Relaxed point defects in AuCd (Pm-3m)

Each is one defect in a periodic cell, named by the atoms that it adds and removes. Nearby atoms may have rearranged, and its site needn't be the most stable one. Unless it was free, the lattice is the bulk crystal's, which may come from another functional.

One Au vacancy (Au26Cd27), relaxed in PBEsol:
53
Lattice="9.9515 0 0 0 9.9515 0 0 0 9.9515" pbc="T T T"
Au 3.369 0 0
Au 6.582 0 0
Au 3.278 3.278 0
Au 6.673 3.278 0
Au 0 3.369 0
Au 0 6.582 0
Au 3.278 6.673 0
Au 6.673 6.673 0
Cd 1.581 1.581 1.581
Cd 8.37 1.581 1.581
Cd 4.976 4.976 1.621
Cd 1.581 8.37 1.581
Cd 8.37 8.37 1.581
Cd 4.976 1.679 1.679
Cd 1.679 4.976 1.679
Cd 8.273 4.976 1.679
Cd 4.976 8.273 1.679
Au 3.278 0 3.278
Au 6.673 0 3.278
Au 0 3.278 3.278
Au 3.312 3.312 3.312
Au 6.64 3.312 3.312
Au 3.312 6.64 3.312
Au 6.64 6.64 3.312
Au 0 6.673 3.278
Au 0 0 3.369
Cd 4.976 1.621 4.976
Cd 1.679 1.679 4.976
Cd 8.273 1.679 4.976
Cd 1.621 4.976 4.976
Cd 4.976 4.976 4.976
Cd 8.331 4.976 4.976
Cd 1.679 8.273 4.976
Cd 4.976 8.331 4.976
Cd 8.273 8.273 4.976
Au 0 0 6.582
Au 3.312 3.312 6.64
Au 6.64 3.312 6.64
Au 3.312 6.64 6.64
Au 6.64 6.64 6.64
Au 3.278 0 6.673
Au 6.673 0 6.673
Au 0 3.278 6.673
Au 0 6.673 6.673
Cd 4.976 1.679 8.273
Cd 1.679 4.976 8.273
Cd 4.976 4.976 8.331
Cd 8.273 4.976 8.273
Cd 4.976 8.273 8.273
Cd 1.581 1.581 8.37
Cd 8.37 1.581 8.37
Cd 1.581 8.37 8.37
Cd 8.37 8.37 8.37

One Cd vacancy (Au27Cd26), relaxed in PBEsol:
53
Lattice="9.9515 0 0 0 9.9515 0 0 0 9.9515" pbc="T T T"
Au 6.634 6.634 0.089
Au 0.184 0.184 0.184
Au 3.133 0.184 0.184
Au 0.184 3.133 0.184
Au 3.133 3.133 0.184
Cd 5.085 1.659 1.659
Cd 8.184 1.659 1.659
Cd 4.903 4.903 1.659
Cd 8.366 4.903 1.659
Cd 1.659 5.085 1.659
Cd 1.659 8.184 1.659
Cd 4.903 8.366 1.659
Cd 8.366 8.366 1.659
Au 0.184 0.184 3.133
Au 3.133 0.184 3.133
Au 0.184 3.133 3.133
Au 3.133 3.133 3.133
Au 6.634 6.634 3.228
Au 6.634 3.367 3.367
Au 3.367 6.634 3.367
Au 9.902 6.634 3.367
Au 6.634 9.902 3.367
Cd 4.903 1.659 4.903
Cd 8.366 1.659 4.903
Cd 1.659 4.903 4.903
Cd 1.659 8.366 4.903
Cd 4.974 4.974 4.974
Cd 8.294 4.974 4.974
Cd 4.974 8.294 4.974
Cd 8.294 8.294 4.974
Cd 1.659 1.659 5.085
Au 6.634 0.089 6.634
Au 6.634 3.228 6.634
Au 3.367 3.367 6.634
Au 9.902 3.367 6.634
Au 0.089 6.634 6.634
Au 3.228 6.634 6.634
Au 6.634 6.634 6.634
Au 3.367 9.902 6.634
Au 9.902 9.902 6.634
Cd 1.659 1.659 8.184
Cd 4.974 4.974 8.294
Cd 8.294 4.974 8.294
Cd 4.974 8.294 8.294
Cd 8.294 8.294 8.294
Cd 4.903 1.659 8.366
Cd 8.366 1.659 8.366
Cd 1.659 4.903 8.366
Cd 1.659 8.366 8.366
Au 6.634 3.367 9.902
Au 3.367 6.634 9.902
Au 9.902 6.634 9.902
Au 6.634 9.902 9.902
